Monoclinic CdIn2SnAs3P from first principles

This crystal was modelled from CdIn2SnAs4 (I-42m; itself a constructed crystal) by replacing 25% of the As by P in an ordered pattern.

Method
VASP relaxed the cell in r2SCAN, with PBE PAW potentials (P, As, Cd, In_d, Sn_d), a 450 eV cutoff, Gaussian smearing of 0.02 eV. That geometry also served for the hybrid HSE06 (VASP). A copy was also relaxed with PBEsol (VASP).

Computing times, on virtual CPUs of a shared Intel Xeon server
Method | k-points | One run
r2SCAN (VASP) | 6×6×6 | not given
PBEsol (VASP) | 6×6×6 | not given
r2SCAN+D3(BJ) (GPAW) | 6×6×6 | 13 min on 4 CPUs
HSE06 (VASP) | 3×3×3 | not given
One run is the wall time to compute the 8-atom cell from scratch, at fixed geometry with those k-points, plus any analysis of its bands, orbitals and charges, which differs between methods.

The formation energy's elemental references include orthorhombic P.

Properties
Property | Method and value
Band gap (eV) | r2SCAN gives 0.21, HSE06 gives 0.54, PBEsol gives 0.00
Formation energy (eV/atom) | r2SCAN gives −0.288, PBEsol gives −0.139
Volume per atom (Å³) | r2SCAN gives 27.70, PBEsol gives 27.38
Bulk modulus (GPa) | r2SCAN gives 59, PBEsol gives 58
Shear modulus (GPa) | r2SCAN gives 29, PBEsol gives 26
Debye temperature from elasticity (K) | r2SCAN gives 254, PBEsol gives 243

The r2SCAN gap is so narrow that the bands may be crossed or inverted.

Stability
At 0 K, PBEsol finds no imaginary vibration at the zone centre.

Structure
data_CdIn2SnAs3P
_symmetry_space_group_name_H-M 'Cm'
_symmetry_Int_Tables_number 8
_cell_length_a 8.593
_cell_length_b 8.588
_cell_length_c 7.374
_cell_angle_alpha 90
_cell_angle_beta 125.45
_cell_angle_gamma 90
loop_
_atom_site_label
_atom_site_fract_x
_atom_site_fract_y
_atom_site_fract_z
P1 0.3803 0 0.2494
As1 0.3738 0.249 0.751
As2 0.8708 0 0.2478
Cd1 0.0126 0 0.0083
In1 0.4964 0.2448 0.4956
Sn1 0.4962 0 0.0014